Relaxed structures: Pbam PbZrO3(001) on I4/mmm Ba2SnO4(001)

1 cell of PbZrO3(001) on 4 of Ba2SnO4(001), with [100] along [1-10]; the film is strained by −0.3% and −0.7% in the plane and +0.6% along its normal. The learned potential PET-MAD placed the film on the substrate, for up to three pairs of terminations. DFT then relaxed up to 6 Å on each side of the interface, with the rest of the substrate held and the rest of the film rigid, and the same atoms of each slab alone.

The interface (24 Ba, 120 O, 24 Pb, 12 Sn and 24 Zr atoms), relaxed in r2SCAN+rVV10:
204
Lattice="4.1438 4.1438 0 -8.2876 8.2876 0 0 0 56" pbc="T T F"
O -0.004 0.003 6.788
O -4.148 4.147 6.788
O -0.004 4.147 6.788
O -4.148 8.291 6.788
Ba -2.071 2.072 6.885
Ba 2.072 2.072 6.885
Ba -6.215 6.216 6.885
Ba -2.071 6.216 6.885
O -0.002 2.074 8.83
O -2.075 4.144 8.829
Sn -0.004 4.145 8.827
O 2.069 4.144 8.829
Sn 4.14 4.145 8.827
O -4.146 6.217 8.83
O -0.002 6.217 8.83
O -6.219 8.288 8.829
Sn -4.147 8.289 8.827
O -2.075 8.288 8.829
Sn -0.004 8.289 8.827
O -4.146 10.361 8.83
Ba 2.067 2.071 10.772
Ba -2.076 6.215 10.772
Ba 2.067 6.215 10.772
Ba -2.076 10.359 10.772
O -0.001 0.005 10.896
O -4.145 4.149 10.896
O -0.001 4.149 10.896
O -4.145 8.293 10.896
O -2.072 2.072 13.392
O 2.072 2.072 13.392
O -6.216 6.216 13.392
O -2.072 6.216 13.392
Ba 0 0 13.517
Ba -4.144 4.144 13.517
Ba 0 4.144 13.517
Ba -4.144 8.288 13.517
Sn -2.072 2.072 15.463
O 0 2.072 15.463
Sn 2.072 2.072 15.463
O -2.072 4.144 15.463
O 2.072 4.144 15.463
Sn -6.216 6.216 15.463
O -4.144 6.216 15.463
Sn -2.072 6.216 15.463
O 0 6.216 15.463
O -6.216 8.288 15.463
O -2.072 8.288 15.463
O -4.144 10.36 15.463
Ba 0 0 17.41
Ba -4.144 4.144 17.41
Ba 0 4.144 17.41
Ba -4.144 8.288 17.41
O -2.072 2.072 17.534
O 2.072 2.072 17.534
O -6.216 6.216 17.534
O -2.072 6.216 17.534
O -4.102 4.102 20.031
O -0.036 4.184 20.031
O -8.246 8.248 20.031
O -4.181 8.328 20.031
Ba -6.223 6.224 20.17
Ba -2.061 6.207 20.17
Ba 2.064 6.222 20.17
Ba -6.206 10.35 20.17
O 0.005 2.069 22.047
O 2.072 4.145 22.049
O -4.144 6.218 22.047
O -2.067 8.284 22.048
Sn 0.006 4.136 22.086
Sn 4.139 4.147 22.085
Sn -4.145 4.15 22.085
Sn -4.134 8.284 22.085
O -2.069 4.143 22.168
O 0.003 6.215 22.182
O -6.213 8.287 22.179
O -4.141 10.36 22.169
O 0.086 4.038 24.148
O -4.223 4.248 24.147
O 4.042 4.229 24.148
Ba -6.208 6.222 24.146
Ba -2.062 6.221 24.147
Ba 2.065 6.21 24.146
O -4.037 8.204 24.146
Ba -6.219 10.35 24.146
O -0.003 6.215 25.995
O -6.213 8.281 25.992
O -2.068 4.138 26.118
O -4.147 10.36 26.117
Zr -4.117 4.126 26.245
Zr -0.021 4.162 26.246
Zr -4.159 8.311 26.244
Zr -4.122 12.408 26.245
O 0.178 2.103 26.405
O 2.106 4.318 26.403
O -4.304 6.185 26.399
O -2.099 8.123 26.399
Pb 1.875 1.917 28.288
O -0.031 4.584 28.322
Pb 1.918 6.018 28.287
Pb -6.015 6.374 28.285
Pb -1.909 6.415 28.286
O 0.035 7.851 28.321
O -7.842 8.252 28.319
O -4.579 8.318 28.318
O 0.255 2.106 30.118
O 2.109 4.399 30.116
O -4.399 6.183 30.123
O -2.103 8.031 30.117
Zr -0.028 4.112 30.382
Zr 4.116 4.115 30.378
Zr -4.11 4.177 30.38
Zr -4.108 8.318 30.377
O -2.069 4.144 30.525
O -4.136 10.36 30.522
O 0 6.217 30.763
O -6.211 8.291 30.761
O -0.156 0.35 32.431
O 0.378 3.991 32.431
Pb 1.863 6.034 32.43
Pb -6.046 6.427 32.432
Pb -1.855 6.4 32.432
O -3.982 7.944 32.431
O -0.369 8.446 32.431
Pb -6.37 10.139 32.432
O 0.004 6.218 34.1
O -6.211 8.294 34.101
O -2.067 4.142 34.303
O -4.139 10.361 34.318
Zr -0.033 4.118 34.487
Zr -4.1 4.173 34.488
Zr -4.11 8.32 34.488
Zr -4.167 12.401 34.488
O 0.226 2.106 34.75
O -4.368 6.184 34.745
O 2.108 4.368 34.756
O -2.099 8.064 34.752
Pb 1.886 1.931 36.55
O -0.044 4.6 36.552
Pb 1.952 6.003 36.55
Pb -6.02 6.35 36.553
Pb -1.936 6.427 36.554
O 0.05 7.84 36.551
O -7.829 8.249 36.552
O -4.595 8.325 36.551
O 2.108 4.374 38.35
O 0.23 2.106 38.352
O -4.368 6.185 38.358
O -2.099 8.062 38.351
Zr -0.032 4.118 38.617
Zr -4.1 4.173 38.615
Zr -4.111 8.32 38.615
Zr -4.168 12.401 38.616
O -2.067 4.139 38.8
O -4.14 10.361 38.784
O 0 6.217 39.005
O -6.211 8.291 39.002
O -0.156 0.35 40.672
O 0.378 3.991 40.672
Pb 1.863 6.034 40.671
Pb -6.046 6.427 40.674
Pb -1.855 6.4 40.673
O -3.982 7.944 40.672
O -0.369 8.446 40.672
Pb -6.37 10.139 40.673
O 0.004 6.218 42.341
O -6.211 8.294 42.343
O -2.067 4.142 42.544
O -4.139 10.361 42.559
Zr -0.033 4.118 42.728
Zr -4.1 4.173 42.729
Zr -4.11 8.32 42.729
Zr -4.167 12.401 42.729
O 0.226 2.106 42.991
O 2.108 4.368 42.997
O -4.368 6.184 42.987
O -2.099 8.064 42.994
Pb 1.879 1.974 44.775
O 0.036 4.511 44.845
Pb 1.98 6.016 44.777
Pb -6.025 6.33 44.782
Pb -1.953 6.41 44.783
O 0.12 7.755 44.763
O -7.918 8.324 44.847
O -4.677 8.402 44.764
O -4.108 6.151 46.266
O -2.136 8.318 46.265
O 0.539 2.12 46.783
Zr -4.132 4.188 46.779
O 2.122 4.68 46.783
Zr -4.1 8.295 46.779
Zr -0.12 4.163 46.915
Zr -4.125 12.309 46.917
O -4.483 10.312 47.05
O -2.116 3.81 47.054
O -0.441 6.24 47.298
O -6.191 7.839 47.293
O -3.723 7.6 48.722
O -0.687 8.708 48.722
O -0.17 0.49 48.886
Pb 1.619 2.005 48.857
O 0.496 3.974 48.886
Pb 2.007 5.759 48.859
Pb -5.68 6.601 49.202
Pb -1.686 6.752 49.206

The strained slab of Pbam PbZrO3(001) alone (72 O, 24 Pb and 24 Zr atoms), relaxed in r2SCAN+rVV10:
120
Lattice="4.1438 4.1438 0 -8.2876 8.2876 0 0 0 38.4" pbc="T T F"
O -6.21 8.29 7.548
O 0.01 6.217 7.553
O -2.066 4.147 7.738
O -4.136 10.36 7.74
Zr -0.063 4.243 8.014
Zr -8.183 8.22 8.012
Zr 0.075 8.192 8.012
Zr -4.236 8.356 8.01
O 0.083 2.113 8.199
O 2.118 4.222 8.2
O -4.219 6.177 8.193
O -2.106 8.208 8.194
Pb 1.889 2.138 9.824
Pb 2.139 6.026 9.827
Pb -6.02 6.153 9.824
Pb -2.127 6.409 9.826
O -0.13 4.535 9.95
O 0.138 7.905 9.948
O -7.891 8.151 9.947
O -4.525 8.419 9.945
O 0.169 2.101 11.688
O 2.106 4.312 11.686
O -4.307 6.189 11.695
O -2.095 8.121 11.688
Zr -0.033 4.127 12.026
Zr -4.099 4.162 12.025
Zr -4.121 8.326 12.02
Zr -4.154 12.395 12.022
O -2.067 4.143 12.255
O -4.136 10.361 12.25
O 0.001 6.218 12.399
O -6.209 8.292 12.396
O -0.154 0.35 14.066
O 0.38 3.991 14.066
Pb 1.865 6.034 14.065
Pb -6.044 6.427 14.068
Pb -1.853 6.4 14.067
O -3.98 7.944 14.066
O -0.367 8.446 14.066
Pb -6.368 10.14 14.067
O 0.006 6.218 15.735
O -6.209 8.294 15.737
O -2.065 4.142 15.938
O -4.137 10.361 15.953
Zr -0.031 4.118 16.122
Zr -4.098 4.174 16.123
Zr -4.108 8.32 16.123
Zr -4.165 12.401 16.123
O 0.228 2.106 16.385
O 2.11 4.368 16.391
O -4.367 6.185 16.381
O -2.097 8.065 16.388
Pb 1.888 1.932 18.186
O -0.042 4.6 18.187
Pb 1.954 6.004 18.186
Pb -6.018 6.35 18.189
Pb -1.934 6.428 18.189
O 0.052 7.841 18.186
O -7.827 8.25 18.187
O -4.593 8.326 18.187
O 0.232 2.106 19.987
O 2.11 4.375 19.985
O -4.366 6.185 19.993
O -2.097 8.063 19.986
Zr -0.03 4.118 20.252
Zr -4.098 4.173 20.251
Zr -4.109 8.321 20.25
Zr -4.166 12.402 20.252
O -2.065 4.14 20.436
O -4.138 10.362 20.419
O 0.001 6.218 20.64
O -6.209 8.292 20.638
O -0.154 0.35 22.307
O 0.38 3.991 22.308
Pb 1.865 6.034 22.307
Pb -6.044 6.427 22.309
Pb -1.853 6.4 22.309
O -3.98 7.944 22.307
O -0.367 8.446 22.308
Pb -6.368 10.14 22.309
O 0.006 6.218 23.976
O -6.209 8.294 23.978
O -2.065 4.142 24.18
O -4.137 10.361 24.195
Zr -0.031 4.118 24.364
Zr -4.098 4.174 24.364
Zr -4.108 8.32 24.364
Zr -4.165 12.401 24.365
O 0.228 2.106 24.626
O 2.11 4.368 24.633
O -4.367 6.185 24.622
O -2.097 8.065 24.629
Pb 1.881 1.974 26.411
Pb 1.982 6.017 26.413
Pb -6.023 6.331 26.417
Pb -1.951 6.41 26.418
O 0.122 7.755 26.398
O -4.675 8.402 26.399
O 0.038 4.512 26.48
O -7.916 8.325 26.483
O -4.106 6.151 27.902
O -2.134 8.319 27.9
O 0.54 2.121 28.419
Zr -4.13 4.188 28.415
O 2.124 4.681 28.418
Zr -4.098 8.295 28.414
Zr -0.118 4.163 28.551
Zr -4.123 12.309 28.552
O -2.114 3.811 28.689
O -4.481 10.312 28.685
O -0.439 6.24 28.933
O -6.189 7.84 28.928
O -3.721 7.6 30.357
O -0.685 8.708 30.357
O -0.168 0.49 30.522
Pb 1.621 2.006 30.493
O 0.498 3.974 30.521
Pb 2.009 5.759 30.495
Pb -5.678 6.601 30.837
Pb -1.684 6.753 30.841

The interface (24 Ba, 120 O, 24 Pb, 12 Sn and 24 Zr atoms), relaxed in r2SCAN+rVV10:
204
Lattice="4.1438 4.1438 0 -8.2876 8.2876 0 0 0 56" pbc="T T F"
O -0.004 0.003 6.892
O -4.148 4.147 6.892
O -0.004 4.147 6.892
O -4.148 8.291 6.892
Ba -2.071 2.072 6.989
Ba 2.072 2.072 6.989
Ba -6.215 6.216 6.989
Ba -2.071 6.216 6.989
O -0.002 2.074 8.934
O -2.075 4.144 8.934
Sn -0.004 4.145 8.931
O 2.069 4.144 8.934
Sn 4.14 4.145 8.931
O -4.146 6.217 8.934
O -0.002 6.217 8.934
O -6.219 8.288 8.934
Sn -4.147 8.289 8.931
O -2.075 8.288 8.934
Sn -0.004 8.289 8.931
O -4.146 10.361 8.934
Ba 2.067 2.071 10.876
Ba -2.076 6.215 10.876
Ba 2.067 6.215 10.876
Ba -2.076 10.359 10.876
O -0.001 0.005 11
O -4.145 4.149 11
O -0.001 4.149 11
O -4.145 8.293 11
O -2.072 2.072 13.497
O 2.072 2.072 13.497
O -6.216 6.216 13.497
O -2.072 6.216 13.497
Ba 0 0 13.621
Ba -4.144 4.144 13.621
Ba 0 4.144 13.621
Ba -4.144 8.288 13.621
Sn -2.072 2.072 15.567
O 0 2.072 15.567
Sn 2.072 2.072 15.567
O -2.072 4.144 15.567
O 2.072 4.144 15.567
Sn -6.216 6.216 15.567
O -4.144 6.216 15.567
Sn -2.072 6.216 15.567
O 0 6.216 15.567
O -6.216 8.288 15.567
O -2.072 8.288 15.567
O -4.144 10.36 15.567
Ba 0 0 17.514
Ba -4.144 4.144 17.514
Ba 0 4.144 17.514
Ba -4.144 8.288 17.514
O -2.072 2.072 17.638
O 2.072 2.072 17.638
O -6.216 6.216 17.638
O -2.072 6.216 17.638
O -0.026 0.029 20.131
O 0.033 4.116 20.131
O -4.172 4.176 20.139
O -4.108 8.259 20.14
Ba 2.067 2.075 20.271
Ba -6.207 6.208 20.278
Ba -2.078 6.224 20.279
Ba 2.077 6.208 20.271
Sn -4.136 4.141 22.194
O -2.067 4.128 22.164
Sn -0.002 4.146 22.185
O -0.012 6.214 22.173
Sn -8.283 8.283 22.185
O -6.215 8.273 22.171
Sn -4.145 8.293 22.194
O -4.157 10.362 22.166
O 0.017 2.069 22.255
O 2.072 4.158 22.256
O -4.131 6.219 22.271
O -2.066 8.298 22.272
Ba 2.067 6.219 24.235
Ba -6.212 10.354 24.235
O -4.038 4.087 24.251
O -0.066 4.187 24.254
Ba -2.083 6.213 24.266
O -4.201 8.391 24.252
Ba -2.071 10.346 24.266
O -4.094 12.364 24.255
O -0.264 2.072 26.247
O 2.073 3.882 26.242
O -4.176 6.228 26.175
O -2.058 8.256 26.172
Zr 0.026 0.04 26.349
Zr 0.042 4.168 26.349
O 0.177 6.219 26.394
Zr -4.15 8.25 26.362
Zr -0.034 8.278 26.36
O -6.211 8.464 26.399
O -2.056 4.301 26.559
O -3.989 10.374 26.568
Pb -1.806 2.235 28.37
Pb 2.249 2.326 28.369
O 0.151 3.813 28.431
O 3.808 4.298 28.431
O -4.264 4.481 28.43
O -3.8 8.162 28.431
Pb -2.291 6.009 28.45
Pb -2.277 10.139 28.452
O -2.063 4.182 30.105
O -4.109 10.367 30.098
O -6.214 8.304 30.334
O 0.02 6.215 30.351
Zr 0.019 4.183 30.489
Zr -0.004 8.24 30.485
Zr -8.242 8.305 30.492
Zr -4.19 8.279 30.489
O -0.272 2.036 30.716
O 2.038 3.876 30.723
O -3.889 6.261 30.719
O -2.023 8.54 30.721
Pb -1.878 2.206 32.549
Pb 2.207 2.283 32.549
O -3.687 4.105 32.547
O -0.453 4.181 32.547
Pb -2.259 6.075 32.546
O -4.189 8.743 32.547
Pb -2.193 10.147 32.546
O -4.096 11.984 32.547
O 2.044 3.918 34.347
O -3.915 6.249 34.347
O -2.037 8.518 34.345
O -0.226 2.041 34.353
Zr 0.032 4.176 34.611
Zr -8.245 8.316 34.611
Zr -4.178 8.261 34.612
Zr -0.025 8.257 34.612
O 0.002 6.217 34.779
O -6.212 8.283 34.796
O -2.069 4.147 34.998
O -4.146 10.361 35
Pb -1.903 2.283 36.669
O 0.161 3.8 36.667
O 3.773 4.302 36.668
O -4.301 4.493 36.667
Pb -2.228 5.995 36.669
O -3.768 8.134 36.668
Pb -2.282 10.177 36.667
Pb -6 10.543 36.669
O -2.069 4.149 38.338
O -4.141 10.361 38.337
O -6.212 8.285 38.54
O 0.003 6.217 38.555
Zr 0.032 4.176 38.724
Zr -8.246 8.317 38.724
Zr -4.179 8.261 38.724
Zr -0.025 8.257 38.725
O -0.226 2.04 38.982
O 2.043 3.92 38.989
O -3.919 6.249 38.986
O -2.037 8.511 38.993
Pb -1.878 2.206 40.79
Pb 2.207 2.283 40.791
O -3.687 4.105 40.788
O -0.453 4.181 40.788
Pb -2.259 6.075 40.787
O -4.189 8.743 40.788
Pb -2.193 10.147 40.787
O -4.096 11.984 40.788
O -0.226 2.041 42.594
O 2.044 3.918 42.588
O -3.915 6.249 42.589
O -2.037 8.518 42.587
Zr 0.032 4.176 42.852
Zr -8.245 8.316 42.852
Zr -4.178 8.261 42.854
Zr -0.025 8.257 42.853
O 0.002 6.217 43.021
O -6.212 8.283 43.037
O -2.069 4.147 43.239
O -4.146 10.361 43.241
Pb -1.902 2.29 44.894
O 0.179 3.794 44.91
O 3.789 4.321 44.91
O -4.318 4.498 44.91
Pb -2.237 5.995 44.894
O -3.781 8.113 44.91
Pb -2.294 10.19 44.894
Pb -5.996 10.53 44.895
O -2.07 4.147 46.43
O -4.141 10.359 46.427
O 0.003 6.217 46.906
O -6.213 8.284 46.894
Zr 0.012 0.016 46.976
Zr 0.016 4.155 46.977
Zr -4.153 8.275 46.977
Zr -0.013 8.282 46.979
O -0.423 2.012 47.271
O 2.014 3.719 47.272
O -3.717 6.276 47.271
O -2.01 8.715 47.276
O -3.484 4.051 48.954
O -0.659 4.236 48.951
O -4.238 8.947 48.952
O -4.047 11.772 48.95
Pb -1.91 2.385 49.095
Pb -2.234 5.9 49.101
Pb -2.388 10.192 49.104
Pb -5.901 10.53 49.102

The strained slab of Pbam PbZrO3(001) alone (72 O, 24 Pb and 24 Zr atoms), relaxed in r2SCAN+rVV10:
120
Lattice="4.1438 4.1438 0 -8.2876 8.2876 0 0 0 38.4" pbc="T T F"
O -4.11 6.197 7.681
O -2.087 8.317 7.678
O 2.109 3.951 7.848
O -0.192 2.107 7.854
O 0.151 6.248 8.049
Zr 0.03 0.081 8.089
Zr 0.085 4.173 8.086
Zr -4.068 8.149 8.079
O -6.182 8.432 8.057
Zr -0.136 8.36 8.076
O -2.057 4.218 8.332
O -4.071 10.37 8.335
Pb -2.047 2.252 9.686
Pb -6.03 10.381 9.696
O -0.149 0.222 10.024
O 0.228 4.004 10.023
O -4.369 4.411 10.029
O -3.868 8.057 10.03
Pb -2.111 5.957 10.092
Pb -2.328 10.32 10.094
O -2.08 4.11 11.656
O -4.176 10.348 11.654
O -0.116 6.207 11.969
O -6.221 8.169 11.951
Zr 0.001 0.028 12.113
Zr 0.029 4.138 12.109
Zr -0.014 8.237 12.113
Zr -4.192 8.269 12.117
O -3.869 6.245 12.338
O -2.039 8.557 12.341
O -0.141 2.043 12.414
O 2.045 4.002 12.419
Pb -1.877 2.206 14.159
Pb 2.207 2.283 14.159
O -3.686 4.105 14.157
O -0.452 4.182 14.156
Pb -2.258 6.075 14.155
O -4.189 8.744 14.157
Pb -2.192 10.147 14.155
O -4.095 11.984 14.156
O -0.225 2.041 15.963
O 2.044 3.919 15.956
O -3.914 6.25 15.957
O -2.037 8.518 15.955
Zr 0.033 4.176 16.22
Zr -8.245 8.317 16.221
Zr -4.177 8.262 16.222
Zr -0.025 8.257 16.221
O 0.003 6.217 16.389
O -6.212 8.283 16.406
O -2.068 4.147 16.608
O -4.145 10.361 16.61
Pb -1.903 2.283 18.279
O 0.161 3.8 18.277
O 3.774 4.302 18.277
O -4.3 4.494 18.277
Pb -2.227 5.996 18.278
O -3.767 8.135 18.277
Pb -2.281 10.178 18.276
Pb -6 10.544 18.278
O -2.068 4.15 19.948
O -4.141 10.361 19.946
O -6.212 8.286 20.149
O 0.004 6.217 20.164
Zr 0.033 4.176 20.334
Zr -8.245 8.317 20.334
Zr -4.178 8.262 20.333
Zr -0.024 8.257 20.334
O -0.225 2.041 20.592
O 2.044 3.92 20.599
O -3.918 6.249 20.596
O -2.036 8.512 20.602
Pb -1.877 2.206 22.4
Pb 2.207 2.283 22.4
O -3.686 4.105 22.398
O -0.452 4.182 22.398
Pb -2.258 6.075 22.397
O -4.189 8.744 22.398
Pb -2.192 10.147 22.397
O -4.095 11.984 22.398
O -0.225 2.041 24.204
O 2.044 3.919 24.198
O -3.914 6.25 24.199
O -2.037 8.518 24.196
Zr 0.033 4.176 24.462
Zr -8.245 8.317 24.462
Zr -4.177 8.262 24.463
Zr -0.025 8.257 24.463
O 0.003 6.217 24.631
O -6.212 8.283 24.647
O -2.068 4.147 24.849
O -4.145 10.361 24.851
Pb -1.901 2.29 26.503
O 0.18 3.795 26.52
O 3.79 4.322 26.52
O -4.317 4.499 26.52
Pb -2.236 5.995 26.503
O -3.78 8.114 26.52
Pb -2.293 10.19 26.503
Pb -5.996 10.53 26.505
O -2.07 4.147 28.04
O -4.141 10.36 28.037
O 0.004 6.218 28.515
O -6.213 8.284 28.504
Zr 0.012 0.016 28.585
Zr 0.017 4.155 28.587
Zr -4.153 8.275 28.586
Zr -0.012 8.282 28.589
O -0.422 2.013 28.88
O 2.015 3.719 28.882
O -3.716 6.277 28.881
O -2.01 8.716 28.885
O -3.484 4.052 30.563
O -0.658 4.236 30.561
O -4.237 8.948 30.561
O -4.047 11.772 30.56
Pb -1.909 2.385 30.704
Pb -2.234 5.901 30.711
Pb -2.387 10.193 30.714
Pb -5.9 10.531 30.712

The interface (24 Ba, 120 O, 24 Pb, 12 Sn and 24 Zr atoms), relaxed in r2SCAN+rVV10:
204
Lattice="4.1438 4.1438 0 -8.2876 8.2876 0 0 0 56" pbc="T T F"
O -0.004 0.003 6.647
O -4.148 4.147 6.647
O -0.004 4.147 6.647
O -4.148 8.291 6.647
Ba -2.071 2.072 6.744
Ba 2.072 2.072 6.744
Ba -6.215 6.216 6.744
Ba -2.071 6.216 6.744
O -0.002 2.074 8.689
O -2.075 4.144 8.688
Sn -0.004 4.145 8.686
O 2.069 4.144 8.688
Sn 4.14 4.145 8.686
O -4.146 6.217 8.689
O -0.002 6.217 8.689
O -6.219 8.288 8.688
Sn -4.147 8.289 8.686
O -2.075 8.288 8.688
Sn -0.004 8.289 8.686
O -4.146 10.361 8.689
Ba 2.067 2.071 10.631
Ba -2.076 6.215 10.631
Ba 2.067 6.215 10.631
Ba -2.076 10.359 10.631
O -0.001 0.005 10.755
O -4.145 4.149 10.755
O -0.001 4.149 10.755
O -4.145 8.293 10.755
O -2.072 2.072 13.251
O 2.072 2.072 13.251
O -6.216 6.216 13.251
O -2.072 6.216 13.251
Ba 0 0 13.376
Ba -4.144 4.144 13.376
Ba 0 4.144 13.376
Ba -4.144 8.288 13.376
Sn -2.072 2.072 15.322
O 0 2.072 15.322
Sn 2.072 2.072 15.322
O -2.072 4.144 15.322
O 2.072 4.144 15.322
Sn -6.216 6.216 15.322
O -4.144 6.216 15.322
Sn -2.072 6.216 15.322
O 0 6.216 15.322
O -6.216 8.288 15.322
O -2.072 8.288 15.322
O -4.144 10.36 15.322
Ba 0 0 17.269
Ba -4.144 4.144 17.269
Ba 0 4.144 17.269
Ba -4.144 8.288 17.269
O -2.072 2.072 17.393
O 2.072 2.072 17.393
O -6.216 6.216 17.393
O -2.072 6.216 17.393
O -4.143 4.144 19.891
O 0.001 4.139 19.891
O -8.282 8.288 19.893
O -4.143 8.289 19.893
Ba -6.21 6.222 20.019
Ba -2.076 6.209 20.018
Ba 2.069 6.21 20.019
Ba -6.208 10.362 20.019
O 0.002 2.071 21.95
O -2.071 8.286 21.947
Sn 0.01 0.008 21.958
O -2.082 4.121 21.956
Sn -0.005 4.134 21.955
O 2.075 4.142 21.972
O -4.142 6.215 21.973
O -0.019 6.204 21.954
O -6.202 8.309 21.962
Sn -4.133 8.294 21.958
Sn -0.008 8.28 21.955
O -4.119 10.37 21.961
Ba -6.204 6.234 23.92
Ba -2.078 6.192 23.918
Ba 2.05 6.207 23.918
Ba -6.194 10.368 23.919
O 0.024 0.026 24.029
O -0.02 4.119 24.025
O -4.113 8.31 24.029
O -0.024 8.263 24.024
Pb 0.015 0.244 26.526
O -1.486 2.071 26.485
O 1.478 2.069 26.485
Pb -0.015 3.898 26.529
O -2.07 6.798 26.486
Pb -3.898 8.3 26.526
Pb -0.243 8.269 26.529
O -2.072 9.762 26.485
O -1.783 4.172 28.334
O 0.032 6.5 28.331
O -6.471 8.248 28.319
O -4.18 10.1 28.319
O 2.046 4.139 28.535
O -4.146 6.183 28.537
Zr -2.07 6.171 28.531
Zr 2.031 6.215 28.531
Zr -6.225 6.251 28.532
Zr -6.179 10.348 28.532
O -0.004 2.048 28.972
O -2.09 8.279 28.971
Pb 0.18 0.222 30.61
O -2.229 2.41 30.597
Pb -0.189 3.914 30.595
O -1.724 6.056 30.597
Pb -0.228 8.094 30.594
Pb -3.918 8.468 30.605
O -6.065 10.011 30.597
O -2.422 10.506 30.597
O -0.002 2.071 32.267
O -2.075 8.282 32.265
O 2.07 4.138 32.483
O -4.146 6.206 32.468
Zr -6.179 6.238 32.653
Zr -2.112 6.182 32.652
Zr 2.042 6.178 32.653
Zr -6.189 10.384 32.653
O -1.852 4.17 32.915
O 0.03 6.432 32.921
O -6.447 8.249 32.91
O -4.177 10.129 32.918
O -1.62 2.026 34.717
O 1.614 2.102 34.717
Pb -0.192 3.996 34.716
O -2.123 6.664 34.717
Pb -0.126 8.068 34.715
Pb -8.099 8.414 34.719
Pb -4.014 8.492 34.719
O -2.029 9.905 34.717
O -1.848 4.17 36.517
O 0.029 6.439 36.515
O -6.447 8.249 36.523
O -4.177 10.127 36.516
Zr 2.099 2.097 36.78
Zr -6.179 6.237 36.781
Zr -2.111 6.182 36.782
Zr 2.042 6.178 36.782
O 2.069 4.138 36.949
O -4.146 6.204 36.966
O -0.002 2.068 37.168
O -2.079 8.282 37.17
Pb 0.163 0.204 38.839
O -2.234 2.414 38.837
Pb -0.161 3.916 38.839
O -1.701 6.055 38.838
Pb -0.215 8.098 38.837
Pb -3.934 8.464 38.839
O -6.06 10.008 38.837
O -2.448 10.51 38.837
O -0.002 2.071 40.508
O -2.075 8.282 40.506
O 2.07 4.138 40.724
O -4.146 6.206 40.71
Zr -6.179 6.238 40.894
Zr -2.112 6.182 40.894
Zr 2.042 6.178 40.895
Zr -6.189 10.384 40.894
O -1.852 4.17 41.156
O 0.03 6.432 41.163
O -6.447 8.249 41.152
O -4.177 10.129 41.159
O -1.62 2.026 42.958
O 1.614 2.102 42.958
Pb -0.192 3.996 42.957
O -2.123 6.664 42.958
Pb -0.126 8.068 42.957
Pb -8.099 8.414 42.96
Pb -4.014 8.492 42.96
O -2.029 9.905 42.958
O -1.848 4.17 44.759
O 0.029 6.439 44.757
O -6.447 8.249 44.764
O -4.177 10.127 44.758
Zr -6.193 6.239 45.011
Zr -2.1 6.183 45.012
Zr 2.044 6.187 45.016
Zr -6.193 10.377 45.016
O 2.069 4.138 45.137
O -4.146 6.208 45.162
O -0.002 2.066 45.495
O -2.076 8.282 45.495
O -1.86 5.98 47.092
O -6.426 6.44 47.092
O 1.834 6.404 47.094
O -5.983 10.158 47.094
Pb 0.032 0.235 47.23
Pb -0.043 3.89 47.234
Pb -0.253 8.244 47.216
Pb -3.903 8.318 47.221
O -2.072 8.28 48.746
O 0 2.063 48.751
Zr -2.06 6.074 49.036
Zr 1.929 6.222 49.041
Zr -6.232 6.345 49.037
Zr -6.08 10.339 49.041
O 2.07 4.136 49.077
O -4.144 6.205 49.071
O -1.935 4.097 49.343
O -6.352 8.318 49.348
O -0.041 6.343 49.362
O -4.107 10.22 49.359
